Relaxed point defects in Cs2TlBiO3 (P213)

Each is one defect in a periodic cell, named by the atoms that it adds and removes. Nearby atoms may have rearranged, and its site needn't be the most stable one. Unless it was free, the lattice is the bulk crystal's, which may come from another functional.

One O vacancy (Bi8Cs16O23Tl8, charge +2), loosely relaxed in r2SCAN:
55
Lattice="9.157 9.157 0 9.157 0 -9.157 0 9.157 -9.157" pbc="T T T"
Cs 9.365 9.274 -18.183
O 11.604 11.619 -18.016
Bi 12.108 11.387 -16.078
O 15.905 13.909 -16.126
O 18.206 16.126 -16.14
Bi 16.139 15.971 -15.947
O 11.563 9.465 -15.845
O 16.013 16.132 -13.886
Cs 18.172 13.788 -13.829
Cs 9.275 9.008 -13.75
Cs 13.61 18.181 -13.676
O 11.334 6.73 -13.569
Cs 13.86 13.881 -13.595
O 11.333 15.916 -13.578
Cs 13.7 9.007 -13.504
O 4.739 11.376 -11.621
Tl 6.834 6.799 -11.509
Bi 11.526 6.92 -11.509
O 13.878 11.387 -11.459
O 6.99 13.603 -11.531
Bi 11.515 16.12 -11.527
O 13.597 6.837 -11.367
O 11.296 8.976 -11.38
Tl 11.474 11.368 -11.381
Bi 6.801 11.541 -11.429
O 16.15 13.568 -11.433
O 13.583 15.968 -11.363
O 11.345 18.189 -11.357
Bi 15.938 11.51 -11.303
Cs 4.631 9.117 -9.417
O 6.92 11.309 -9.372
Cs 13.73 13.682 -9.308
Cs 13.571 9.208 -9.224
O 16.146 11.318 -9.224
Cs 9.085 4.531 -9.108
Cs 9.191 9.21 -9.094
Cs 9.053 13.669 -9.102
O 11.407 11.574 -8.991
Tl 6.784 11.563 -7.061
Tl 6.675 2.394 -6.988
O 6.771 4.665 -6.953
O 8.979 6.848 -7.025
Bi 11.189 11.357 -6.945
Bi 6.928 6.747 -6.803
Tl 2.247 6.907 -6.755
Tl 11.364 6.921 -6.809
O 11.494 9.316 -6.806
O 9.097 11.435 -6.754
O 6.844 6.925 -4.744
Cs 9.19 9.059 -4.651
Cs 9.06 4.734 -4.639
Cs 4.635 4.687 -4.476
Tl 6.84 6.835 -2.352
Tl 2.398 2.236 -2.254
Cs 4.743 4.62 -0.201

One O vacancy (Bi8Cs16O23Tl8, charge +1, atomic moments summing to 0.6 μB), relaxed in r2SCAN:
55
Lattice="9.157 9.157 0 9.157 0 -9.157 0 9.157 -9.157" pbc="T T T"
O 18.178 16.092 -16.155
Bi 11.306 11.417 -16.092
O 15.925 13.879 -16.069
Bi 16.113 15.94 -15.954
O 11.439 9.368 -15.944
O 15.987 16.16 -13.895
Cs 18.213 13.811 -13.85
Cs 9.243 8.979 -13.745
Cs 13.84 13.813 -13.651
O 11.377 6.746 -13.586
Cs 13.632 9.062 -13.638
O 11.393 15.904 -13.583
Cs 13.644 18.207 -13.64
O 4.714 11.392 -11.55
Tl 6.815 6.823 -11.517
Bi 11.53 6.93 -11.522
O 13.918 11.368 -11.533
O 6.99 13.583 -11.491
O 16.157 13.577 -11.481
Bi 11.538 16.106 -11.525
O 11.324 8.989 -11.386
Tl 11.515 11.378 -11.395
Bi 6.781 11.52 -11.357
O 11.318 18.17 -11.391
O 13.59 6.799 -11.329
Bi 15.972 11.517 -11.345
O 13.599 16.002 -11.326
Cs 13.636 9.217 -9.254
O 6.906 11.314 -9.299
O 16.136 11.337 -9.263
Cs 13.81 13.663 -9.294
Cs 9.073 4.621 -9.187
Cs 4.474 9.275 -9.227
Cs 4.675 13.626 -9.231
Cs 0.117 9.163 -9.139
Cs 9.26 9.265 -9.058
Cs 9.075 13.625 -9.064
O 11.364 2.45 -8.985
O 11.521 11.569 -9.021
Tl 6.995 2.398 -6.983
O 8.996 6.913 -6.997
Bi 11.393 11.366 -6.96
O 6.81 4.682 -6.944
Tl 6.934 11.492 -6.916
Bi 6.945 6.766 -6.787
Tl 2.226 6.913 -6.798
Tl 11.398 6.921 -6.815
O 11.593 9.302 -6.823
O 9.335 11.498 -6.749
O 6.831 6.944 -4.73
Cs 9.251 9.08 -4.686
Cs 9.059 4.776 -4.578
Cs 4.661 4.672 -4.459
Tl 2.343 2.231 -2.269
Tl 6.804 6.813 -2.326

One Cs vacancy (Bi8Cs15O24Tl8, charge -1), loosely relaxed in r2SCAN:
55
Lattice="9.157 9.157 0 9.157 0 -9.157 0 9.157 -9.157" pbc="T T T"
Cs 9.267 9.272 -18.208
O 11.531 11.585 -18.151
O 18.17 16.139 -16.23
Bi 11.394 11.398 -16.084
Bi 16.112 15.931 -15.973
O 11.588 9.33 -15.947
O 9.324 11.527 -15.893
O 6.95 7.046 -13.923
Cs 9.253 9.073 -13.83
Cs 18.145 13.823 -13.833
Cs 13.638 18.137 -13.651
O 11.381 6.726 -13.594
Cs 13.63 9.085 -13.619
Tl 6.753 6.754 -11.566
O 4.727 11.375 -11.6
Bi 11.495 16.116 -11.553
Bi 11.512 6.92 -11.533
O 6.991 13.572 -11.536
O 7.04 4.392 -11.384
O 11.312 8.979 -11.39
O 13.876 11.259 -11.42
Tl 11.533 11.396 -11.4
Bi 6.789 11.508 -11.395
Bi 15.93 11.498 -11.363
O 13.577 6.781 -11.331
O 4.389 6.937 -11.28
O 11.246 18.174 -11.343
Cs 4.488 9.247 -9.251
O 6.922 11.311 -9.336
O 16.135 11.251 -9.305
Cs 13.824 13.642 -9.338
Cs 13.642 9.212 -9.221
Cs 4.703 13.63 -9.234
Cs 9.066 4.486 -9.072
Cs 9.266 9.265 -9.057
Cs 9.098 13.638 -9.099
O 11.506 11.58 -8.996
O 6.905 13.876 -7.053
O 8.98 6.924 -7.016
Tl 6.93 2.336 -6.939
O 6.72 4.725 -6.941
Bi 11.383 11.38 -6.937
Tl 6.914 11.531 -6.922
Bi 6.921 6.788 -6.808
Tl 2.225 6.936 -6.825
Tl 11.396 6.912 -6.788
O 11.58 9.318 -6.821
O 9.32 11.496 -6.74
Cs 9.089 4.702 -4.693
O 6.788 6.986 -4.745
Cs 9.214 9.095 -4.681
Cs 4.659 4.657 -4.502
O 11.258 6.905 -4.448
Tl 6.809 6.802 -2.362
Tl 2.337 2.229 -2.228

One Tl vacancy (Bi8Cs16O24Tl7, charge -1), loosely relaxed in r2SCAN:
55
Lattice="9.157 9.157 0 9.157 0 -9.157 0 9.157 -9.157" pbc="T T T"
Cs 9.284 9.287 -18.19
O 11.501 11.588 -18.153
O 15.943 13.887 -16.172
Bi 16.177 15.966 -16.186
Bi 11.387 11.387 -16.089
O 11.594 9.322 -15.966
O 9.321 11.504 -15.877
O 16.017 16.327 -14.194
Cs 9.212 9.017 -13.86
Cs 18.084 13.953 -13.793
O 11.375 6.744 -13.575
Cs 13.616 9.06 -13.631
O 11.309 15.943 -13.591
Cs 13.677 18.076 -13.523
Cs 14.133 14.139 -13.332
O 4.742 11.37 -11.581
Bi 11.513 6.93 -11.515
O 13.882 11.305 -11.533
O 16.335 13.269 -11.465
O 6.98 13.582 -11.505
Bi 11.269 16.178 -11.514
O 11.284 8.987 -11.365
Tl 11.535 11.388 -11.386
Bi 6.802 11.519 -11.386
O 13.575 6.802 -11.326
Bi 15.959 11.282 -11.289
O 13.255 16.001 -11.128
Cs 13.95 13.675 -9.388
Cs 4.45 9.21 -9.303
O 6.946 11.281 -9.33
Cs 4.682 13.619 -9.258
Cs 13.603 9.214 -9.19
O 16.039 11.162 -9.201
Cs 9.009 4.449 -9.102
Cs 9.123 13.608 -9.099
Cs 9.285 9.287 -9.032
O 11.533 11.574 -8.983
O 9.109 16.049 -7.16
O 8.983 6.951 -7.038
Tl 6.91 2.328 -6.866
O 6.74 4.738 -6.93
Bi 11.398 11.402 -6.919
Tl 6.923 11.541 -6.93
Bi 6.926 6.799 -6.797
Tl 2.289 6.913 -6.827
Tl 11.384 6.927 -6.78
O 11.575 9.335 -6.779
O 9.331 11.535 -6.741
Cs 9.06 4.686 -4.699
O 6.812 6.993 -4.735
Cs 9.212 9.128 -4.713
Cs 4.669 4.671 -4.486
Tl 6.815 6.819 -2.34
O 11.162 9.112 -2.277
Tl 2.331 2.292 -2.248

One Bi vacancy (Bi7Cs16O24Tl8, charge -3), loosely relaxed in r2SCAN:
55
Lattice="9.157 9.157 0 9.157 0 -9.157 0 9.157 -9.157" pbc="T T T"
Cs 9.64 9.639 -17.83
O 15.833 13.875 -16.06
O 18.109 16.009 -16.146
Bi 16.066 15.951 -15.952
Cs 9.522 9.145 -14.051
O 15.923 16.134 -13.883
Cs 18.231 13.859 -13.836
Cs 13.525 9.038 -13.72
Cs 13.8 13.802 -13.669
O 11.413 15.839 -13.6
Cs 13.64 18.232 -13.612
O 11.413 6.604 -13.416
O 4.903 11.414 -11.723
O 13.871 11.406 -11.641
O 16.13 13.585 -11.555
Tl 6.814 6.81 -11.504
O 7.115 13.615 -11.513
Bi 11.517 16.073 -11.526
O 11.331 18.117 -11.463
Bi 11.538 6.919 -11.392
Tl 11.501 11.386 -11.369
Bi 6.927 11.541 -11.391
Bi 15.946 11.515 -11.406
O 11.347 9.002 -11.342
O 13.587 15.926 -11.337
O 13.613 6.805 -11.206
O 16.012 11.327 -9.363
O 6.966 11.355 -9.308
Cs 4.6 13.533 -9.27
Cs 13.686 9.283 -9.231
Cs 4.271 9.518 -9.167
Cs 13.859 13.641 -9.247
Cs 9.263 9.265 -9.051
O 11.509 11.554 -8.998
Cs 9.081 13.684 -9.028
Cs 9.15 4.26 -8.792
O 9.013 6.965 -6.966
O 6.6 4.903 -6.911
O 2.683 8.688 -6.85
Bi 11.396 11.399 -6.915
Tl 6.94 11.504 -6.925
Tl 6.593 2.332 -6.831
Tl 2.326 6.597 -6.825
Bi 6.929 6.927 -6.777
Tl 11.397 6.947 -6.814
O 11.549 9.316 -6.81
O 9.311 11.496 -6.764
O 8.685 2.312 -6.477
Cs 9.047 4.598 -4.791
O 6.811 7.107 -4.703
Cs 9.286 9.087 -4.629
Cs 4.697 4.697 -4.464
Tl 2.338 2.336 -2.543
Tl 6.844 6.841 -2.321
O 2.327 2.674 -0.447

One Bi vacancy (Bi7Cs16O24Tl8, charge -2, atomic moments summing to 0.8 μB), loosely relaxed in r2SCAN:
55
Lattice="9.157 9.157 0 9.157 0 -9.157 0 9.157 -9.157" pbc="T T T"
Cs 9.619 9.617 -17.86
O 15.845 13.864 -16.059
O 18.156 15.976 -16.128
Bi 16.103 15.928 -15.944
Cs 9.485 9.122 -14.014
O 15.949 16.121 -13.883
Cs 18.199 13.821 -13.787
Cs 13.535 9.04 -13.709
Cs 13.803 13.805 -13.666
O 11.412 15.851 -13.602
Cs 13.686 18.201 -13.642
O 11.39 6.593 -13.438
O 4.882 11.395 -11.735
O 13.868 11.404 -11.624
Tl 6.827 6.822 -11.493
O 7.09 13.608 -11.512
O 16.119 13.586 -11.521
Bi 11.53 16.115 -11.539
O 11.349 18.166 -11.492
Bi 11.533 6.92 -11.408
O 11.341 8.999 -11.361
Tl 11.499 11.385 -11.364
Bi 6.911 11.535 -11.39
Bi 15.931 11.523 -11.362
O 13.594 15.961 -11.347
O 13.605 6.806 -11.231
O 15.985 11.344 -9.308
O 6.949 11.351 -9.312
Cs 4.609 13.543 -9.272
Cs 13.818 13.691 -9.281
Cs 13.668 9.256 -9.233
Cs 4.279 9.513 -9.168
Cs 9.08 13.665 -9.056
Cs 9.277 9.278 -9.038
O 11.523 11.569 -8.985
Cs 9.158 4.285 -8.829
O 9.011 6.943 -6.973
Tl 6.62 2.415 -6.894
O 6.592 4.874 -6.933
O 2.648 8.719 -6.862
Bi 11.401 11.403 -6.912
Tl 6.946 11.498 -6.926
Tl 2.265 6.616 -6.754
Bi 6.933 6.906 -6.785
Tl 11.4 6.951 -6.814
O 11.569 9.33 -6.796
O 9.327 11.51 -6.747
O 8.72 2.291 -6.487
Cs 9.053 4.616 -4.77
O 6.81 7.078 -4.716
Cs 9.263 9.085 -4.645
Cs 4.699 4.703 -4.456
Tl 2.407 2.283 -2.539
Tl 6.842 6.841 -2.324
O 2.308 2.666 -0.434

One interstitial O atom (Bi8Cs16O25Tl8, charge -2), loosely relaxed in r2SCAN:
57
Lattice="9.157 9.157 0 9.157 0 -9.157 0 9.157 -9.157" pbc="T T T"
Cs 9.228 9.332 -18.195
O 18.176 16.101 -16.184
Bi 11.401 11.411 -16.107
O 11.422 9.303 -16.019
O 13.587 11.545 -16.008
O 15.993 13.892 -16.032
Bi 16.119 15.949 -15.975
Cs 9.254 9.13 -13.9
O 15.972 16.239 -13.924
Cs 13.617 9.168 -13.803
Cs 13.79 13.742 -13.794
O 11.434 6.768 -13.633
O 11.396 15.928 -13.61
Cs 13.675 18.228 -13.608
O 13.903 11.387 -11.672
Tl 6.819 6.819 -11.555
Bi 11.553 6.97 -11.573
O 4.75 11.441 -11.574
O 7.067 13.597 -11.56
O 16.159 13.593 -11.583
Bi 15.961 11.531 -11.456
Bi 11.53 16.136 -11.549
O 13.611 6.826 -11.354
O 11.338 9.031 -11.409
Tl 11.539 11.413 -11.419
Bi 6.819 11.54 -11.387
O 13.589 16.009 -11.332
O 16.046 11.344 -9.402
Cs 13.73 9.219 -9.349
O 6.979 11.348 -9.334
Cs 13.89 13.676 -9.334
Cs 4.462 9.384 -9.152
O 11.355 2.428 -9.057
O 11.658 11.569 -9.056
Cs 4.672 13.542 -9.146
Cs 9.034 4.441 -9.03
Cs 9.35 9.399 -8.966
Cs 9.12 13.536 -8.938
O 6.709 4.84 -6.97
O 9.041 6.99 -7.026
Bi 11.752 11.361 -6.977
Tl 6.827 2.35 -6.946
Tl 2.241 6.969 -6.868
O 11.778 9.264 -6.886
Tl 6.755 11.434 -6.856
O 9.051 2.306 -6.78
Bi 6.972 6.887 -6.809
Tl 11.44 6.911 -6.837
O 9.762 11.605 -6.616
Cs 9.064 4.657 -4.774
Cs 9.348 9.18 -4.759
O 6.856 7.047 -4.744
Cs 9.103 13.814 -4.749
Cs 4.712 4.716 -4.503
Tl 6.846 6.822 -2.361
O 11.321 9.042 -2.289
Tl 2.343 2.281 -2.236

One interstitial O atom (Bi8Cs16O25Tl8, charge -1, atomic moments summing to 0.8 μB), loosely relaxed in r2SCAN:
57
Lattice="9.157 9.157 0 9.157 0 -9.157 0 9.157 -9.157" pbc="T T T"
Cs 9.245 9.253 -18.275
Bi 11.404 11.334 -16.19
O 18.177 16.109 -16.204
O 11.438 9.25 -16.115
O 15.972 13.918 -16.097
Bi 16.12 15.976 -15.982
O 9.251 11.572 -15.84
O 13.545 11.568 -15.828
Cs 9.286 9.099 -13.881
Cs 18.234 13.83 -13.894
O 16.011 16.209 -13.921
Cs 13.629 9.168 -13.769
Cs 13.825 13.769 -13.742
O 11.424 6.772 -13.628
O 11.437 15.931 -13.62
Cs 13.681 18.219 -13.647
Bi 11.541 6.975 -11.567
O 4.753 11.418 -11.607
O 13.929 11.391 -11.568
Bi 11.558 16.122 -11.559
Tl 6.842 6.826 -11.543
O 7.031 13.615 -11.539
O 16.193 13.595 -11.53
O 11.341 9.038 -11.42
Tl 11.546 11.421 -11.411
Bi 15.987 11.534 -11.389
Bi 6.815 11.554 -11.398
O 11.32 18.18 -11.438
O 13.596 6.817 -11.329
O 4.459 6.873 -11.316
Cs 13.691 9.248 -9.3
O 6.945 11.349 -9.338
O 16.113 11.353 -9.325
Cs 13.879 13.665 -9.301
Cs 4.511 9.316 -9.235
Cs 4.657 13.585 -9.204
O 11.391 2.414 -9.111
Cs 9.096 4.506 -9.067
Cs 9.303 9.353 -9.022
O 11.588 11.587 -9.037
Cs 9.092 13.599 -9.027
O 6.751 4.778 -6.96
O 9.028 6.976 -7.02
Bi 11.561 11.384 -6.962
Tl 6.932 2.377 -6.933
Tl 2.237 6.911 -6.866
O 11.693 9.302 -6.855
Tl 6.828 11.517 -6.915
Bi 6.964 6.839 -6.814
Tl 11.434 6.936 -6.845
O 9.535 11.541 -6.691
O 6.838 7.028 -4.753
Cs 9.101 4.714 -4.707
Cs 9.292 9.13 -4.733
Cs 4.697 4.712 -4.502
Tl 6.816 6.84 -2.363
Tl 2.354 2.251 -2.303

One interstitial Cs atom (Bi8Cs17O24Tl8, charge +1), loosely relaxed in r2SCAN:
57
Lattice="9.157 9.157 0 9.157 0 -9.157 0 9.157 -9.157" pbc="T T T"
Cs 9.258 9.169 -18.202
Cs 13.349 13.389 -18.216
O 11.319 11.407 -18.15
Bi 11.234 11.265 -16.078
O 18.095 16.023 -16.072
O 11.492 9.225 -15.977
O 15.648 14.109 -15.97
O 9.19 11.332 -15.846
Bi 16.082 16.113 -15.568
Cs 9.093 4.691 -13.7
Cs 13.421 9.309 -13.723
Cs 9.264 9.074 -13.609
O 11.488 15.89 -13.603
O 11.349 6.796 -13.482
O 7.001 6.971 -13.516
Cs 4.529 9.046 -13.473
Cs 13.807 13.806 -13.545
Bi 11.717 6.959 -11.457
O 13.852 11.395 -11.488
Bi 11.475 16.067 -11.543
O 13.798 7.02 -11.423
Bi 15.922 11.44 -11.369
O 4.722 11.46 -11.368
Bi 6.782 11.773 -11.375
O 16.171 13.501 -11.41
O 11.345 18.135 -11.387
Tl 11.514 11.346 -11.296
Tl 6.794 6.728 -11.227
O 11.309 8.984 -11.231
O 13.52 15.904 -11.209
Cs 6.877 15.311 -9.647
O 7.065 12.166 -9.358
O 16.127 11.145 -9.327
Cs 4.438 9.196 -9.222
Cs 13.659 9.241 -9.162
Cs 13.838 13.549 -9.239
Cs 9.073 4.333 -9.134
Cs 9.25 9.348 -8.983
O 11.666 11.463 -8.889
Cs 9.663 13.556 -8.883
Bi 6.919 6.699 -7.256
O 6.899 4.635 -7.056
Tl 6.966 11.765 -7.014
Tl 6.844 2.273 -6.938
Tl 11.283 6.905 -6.789
Bi 11.518 11.308 -6.826
Tl 2.229 6.888 -6.7
O 8.87 7.065 -6.657
O 11.587 9.248 -6.723
O 9.452 11.601 -6.713
O 5.827 7.086 -5.54
Cs 9.121 4.597 -4.828
Cs 9.34 9.255 -4.713
Cs 4.513 4.59 -4.626
Tl 6.775 7.103 -3.507
O 6.896 4.584 -2.858
Tl 2.313 2.17 -2.25

One interstitial Tl atom (Bi8Cs16O24Tl9, charge +3), loosely relaxed in r2SCAN:
57
Lattice="9.157 9.157 0 9.157 0 -9.157 0 9.157 -9.157" pbc="T T T"
O 11.794 11.719 -18.035
O 17.23 16.746 -16.829
Bi 11.55 11.49 -15.987
O 15.986 13.894 -15.952
O 11.722 9.404 -15.937
O 9.472 11.596 -15.943
Bi 15.586 15.892 -15.717
Cs 9.185 9.144 -13.888
O 7.066 6.951 -13.774
Cs 18.094 13.706 -13.724
Cs 13.573 9.143 -13.623
Cs 4.541 9.169 -13.637
O 11.539 15.889 -13.543
Cs 13.768 13.684 -13.404
Bi 11.39 6.873 -11.7
O 11.196 8.906 -11.478
O 2.489 9.149 -11.52
O 7.265 13.765 -11.471
Bi 11.638 16.222 -11.502
Tl 6.855 6.673 -11.362
O 13.468 6.69 -11.357
O 13.804 11.285 -11.387
Bi 15.862 11.262 -11.382
Tl 11.376 11.359 -11.364
Bi 6.915 11.677 -11.416
O 4.516 6.735 -11.234
O 7.011 4.118 -11.088
Tl 16.367 8.134 -9.601
O 16.153 10.372 -9.418
O 6.943 11.443 -9.383
Cs 4.688 9.348 -9.27
Cs 13.188 9.179 -9.185
Cs 0.781 9.62 -9.167
Cs 13.756 13.536 -9.216
Cs 4.715 13.694 -9.178
Cs 9.209 4.544 -9.019
Cs 9.151 9.229 -9.018
O 11.315 11.494 -8.993
Cs 9.034 13.742 -8.942
Tl 7.119 2.226 -6.937
O 6.744 4.679 -6.888
O 8.968 6.887 -6.888
Tl 2.199 7.113 -6.893
Bi 11.238 11.379 -6.917
Tl 6.858 11.499 -6.915
Bi 6.933 6.725 -6.792
Tl 11.425 6.943 -6.729
O 11.496 9.336 -6.699
O 9.185 11.454 -6.659
Cs 4.501 4.536 -4.792
Cs 9.211 4.709 -4.687
O 6.704 7.101 -4.697
O 2.215 6.735 -4.608
Cs 9.254 9.054 -4.623
Tl 6.431 6.557 -2.654
O 4.882 2.468 -2.576
Tl 2.566 2.415 -2.277

One interstitial Tl atom (Bi8Cs16O24Tl9, charge +1), loosely relaxed in r2SCAN:
57
Lattice="9.157 9.157 0 9.157 0 -9.157 0 9.157 -9.157" pbc="T T T"
O 11.293 11.33 -18.119
Bi 11.215 11.186 -16.044
O 15.766 13.917 -15.969
O 18.171 15.946 -15.969
O 11.489 9.149 -15.936
O 9.175 11.285 -15.779
Bi 16.11 15.961 -15.715
Cs 9.12 4.672 -13.667
Cs 13.499 9.232 -13.722
O 6.876 6.939 -13.64
Cs 9.252 8.957 -13.616
Cs 13.814 13.798 -13.58
O 11.447 15.885 -13.648
Cs 4.543 9.048 -13.543
O 11.471 6.708 -13.426
Bi 11.472 16.061 -11.583
O 13.877 11.412 -11.506
Bi 11.817 6.926 -11.405
O 4.718 11.51 -11.412
Bi 15.949 11.455 -11.385
O 16.189 13.517 -11.422
O 11.321 18.127 -11.435
Tl 6.788 6.743 -11.326
Tl 11.517 11.351 -11.348
Bi 6.778 11.725 -11.312
O 13.521 15.922 -11.259
O 11.395 8.941 -11.24
O 16.169 11.184 -9.339
O 6.967 11.653 -9.262
Cs 13.822 13.584 -9.274
Cs 4.425 9.161 -9.248
Cs 13.694 9.327 -9.155
Cs 9.11 4.331 -9.13
Cs 0.056 9.072 -9.054
Cs 9.301 9.346 -9.027
O 11.575 11.577 -8.972
Cs 4.291 13.17 -8.877
Cs 9.336 13.626 -8.909
Bi 7.013 6.717 -7.223
Tl 6.843 2.268 -6.958
O 6.903 4.662 -7.008
Tl 11.446 6.94 -6.856
O 9.046 6.961 -6.917
Bi 11.5 11.401 -6.909
Tl 7.008 11.582 -6.86
O 11.649 9.335 -6.784
Tl 2.24 6.802 -6.688
O 9.438 11.613 -6.7
O 6.263 7.181 -5.347
Cs 9.109 4.613 -4.828
Cs 9.428 9.225 -4.844
Cs 4.692 4.681 -4.579
Tl 7.036 7.212 -3.299
O 6.957 4.667 -2.4
O 4.775 7.036 -2.263
Tl 2.292 2.163 -2.232
Tl 6.459 6.204 -0.663

One interstitial Tl atom (Bi8Cs16O24Tl9, charge +2, atomic moments summing to 0.8 μB), loosely relaxed in r2SCAN:
57
Lattice="9.157 9.157 0 9.157 0 -9.157 0 9.157 -9.157" pbc="T T T"
O 11.812 11.709 -18.096
O 17.665 16.574 -16.441
O 11.677 9.39 -15.999
Bi 11.56 11.473 -16.035
O 9.487 11.62 -15.981
O 16.026 13.866 -15.88
Bi 15.837 15.89 -15.575
Cs 9.214 9.16 -13.853
Cs 13.554 9.086 -13.698
Cs 18.181 13.663 -13.671
O 7.129 6.866 -13.567
Cs 4.534 9.121 -13.628
O 11.48 15.878 -13.56
Cs 13.786 13.732 -13.419
Bi 11.445 6.895 -11.682
O 7.153 13.729 -11.556
O 11.185 8.941 -11.473
O 2.44 9.141 -11.532
Bi 11.569 16.212 -11.516
O 13.528 6.739 -11.444
O 13.782 11.313 -11.405
Tl 11.366 11.384 -11.403
Bi 6.894 11.652 -11.41
Bi 15.845 11.285 -11.318
Tl 6.819 6.646 -11.234
O 16.135 13.329 -11.188
O 13.595 15.873 -11.229
O 6.919 11.456 -9.358
Cs 4.654 9.305 -9.274
O 16.113 10.637 -9.296
Tl 16.254 8.206 -9.177
Cs 13.11 9.219 -9.242
Cs 0.744 9.606 -9.216
Cs 13.711 13.533 -9.201
Cs 4.777 13.761 -9.22
Cs 9.22 4.474 -9.085
Cs 9.139 9.254 -9.044
O 11.271 11.528 -9.008
Cs 8.992 13.732 -8.986
O 6.773 4.641 -7.024
Bi 6.984 6.697 -6.952
O 9.034 6.847 -6.99
Tl 7.088 2.255 -6.92
Tl 1.977 7.049 -6.907
Bi 11.226 11.401 -6.926
Tl 6.841 11.489 -6.908
Tl 11.445 6.942 -6.758
O 11.503 9.354 -6.72
O 9.178 11.44 -6.658
O 6.627 7.031 -4.906
Cs 4.569 4.609 -4.742
Cs 9.166 4.688 -4.737
Cs 9.237 9.041 -4.686
O 2.158 6.738 -4.58
Tl 6.609 6.718 -2.701
O 4.861 2.377 -2.575
Tl 2.563 2.41 -2.283

One interstitial Bi atom (Bi9Cs16O24Tl8, charge +3), loosely relaxed in r2SCAN:
57
Lattice="9.157 9.157 0 9.157 0 -9.157 0 9.157 -9.157" pbc="T T T"
Bi 16.43 16.165 -16.26
Bi 11.308 11.147 -16.146
O 9.301 11.397 -16.035
O 11.587 9.103 -15.674
O 7.154 7.12 -14.219
Cs 13.976 14.02 -14.005
Cs 13.775 18.219 -13.854
Cs 18.078 13.66 -13.758
Cs 9.27 9.153 -13.641
Cs 13.704 9.136 -13.419
O 10.862 6.571 -13.108
O 13.64 11.803 -11.82
Tl 6.907 6.971 -11.693
Bi 11.682 15.787 -11.68
O 6.969 13.568 -11.56
O 16.017 13.842 -11.639
O 4.505 7.173 -11.472
Bi 15.666 11.819 -11.466
O 13.55 6.731 -11.383
O 4.793 11.25 -11.419
Bi 6.887 11.512 -11.441
Tl 11.366 11.483 -11.369
O 11.447 9.054 -11.32
Bi 11.514 6.997 -11.17
O 10.855 17.578 -10.814
Cs 17.556 9.632 -9.493
O 7.141 11.373 -9.394
O 15.697 11.739 -9.38
Cs 5.223 9.222 -9.29
Cs 4.81 13.646 -9.288
Cs 9.209 13.655 -9.257
Cs 4.563 4.715 -9.167
Cs 13.599 9.4 -9.222
Cs 8.874 4.646 -9.049
Cs 9.316 9.313 -9.031
O 11.587 11.688 -8.977
O 2.134 10.316 -8.926
Bi 2.083 8.129 -8.565
O 9.436 16.5 -7.672
O 7.105 14.134 -7.212
O 8.924 6.985 -6.991
Tl 7.043 11.667 -7.018
Tl 6.777 2.467 -6.929
Tl 11.327 6.997 -6.901
O 11.607 9.355 -6.867
Bi 11.391 11.421 -6.93
O 6.711 4.771 -6.824
O 9.325 11.508 -6.759
Bi 6.872 6.838 -6.679
Tl 2.47 6.526 -5.98
Cs 9.073 4.712 -4.729
Cs 9.219 9.062 -4.665
O 6.84 7.024 -4.627
O 11.446 7.005 -4.515
Cs 4.717 4.508 -4.286
Tl 6.801 6.788 -2.298
Tl 2.438 1.75 -2.177

One interstitial Bi atom (Bi9Cs16O24Tl8, charge +2, atomic moments summing to 0.7 μB), loosely relaxed in r2SCAN:
57
Lattice="9.157 9.157 0 9.157 0 -9.157 0 9.157 -9.157" pbc="T T T"
Bi 11.299 11.298 -16.136
Bi 16.464 16.061 -16.137
O 11.573 9.251 -15.692
O 16.183 16.232 -14.103
Cs 13.897 14.048 -13.974
Cs 13.75 18.232 -13.814
Cs 9.325 9.038 -13.711
Cs 18.122 13.678 -13.739
Cs 13.629 9.066 -13.475
O 11.108 6.541 -13.208
O 13.565 11.822 -11.84
Tl 6.916 6.943 -11.682
O 4.552 7.054 -11.562
O 7.024 13.57 -11.551
O 16.035 13.798 -11.647
Bi 11.666 15.953 -11.638
O 4.848 11.256 -11.514
Bi 15.594 11.796 -11.507
Tl 11.313 11.433 -11.366
Bi 6.931 11.508 -11.431
O 13.614 6.753 -11.262
O 11.424 8.997 -11.306
Bi 11.551 6.932 -11.216
O 11.148 17.907 -11.015
Cs 17.491 9.709 -9.623
Cs 5.133 9.186 -9.375
O 7.117 11.37 -9.376
O 15.631 11.724 -9.414
Cs 4.816 13.594 -9.258
Cs 4.537 4.741 -9.216
Cs 13.581 9.353 -9.21
Cs 9.194 13.643 -9.178
Cs 8.847 4.649 -9.094
Cs 9.293 9.29 -9.026
O 11.556 11.654 -8.981
O 2.383 10.583 -8.929
Bi 1.915 8.344 -8.516
O 0.285 6.962 -7.135
O 6.981 14.031 -7.119
O 9.267 2.263 -7.036
O 8.932 6.983 -6.987
Tl 7.011 11.606 -6.983
Tl 6.769 2.481 -6.949
Tl 11.33 6.982 -6.895
O 11.602 9.344 -6.851
Bi 11.39 11.412 -6.929
O 6.705 4.789 -6.841
Bi 6.881 6.854 -6.679
O 9.328 11.499 -6.731
Tl 2.433 6.333 -6.213
Cs 9.083 4.729 -4.729
O 6.849 7.035 -4.623
Cs 9.254 9.086 -4.647
O 11.402 6.919 -4.518
Cs 4.729 4.542 -4.273
Tl 6.844 6.779 -2.284
Tl 2.459 1.96 -2.16
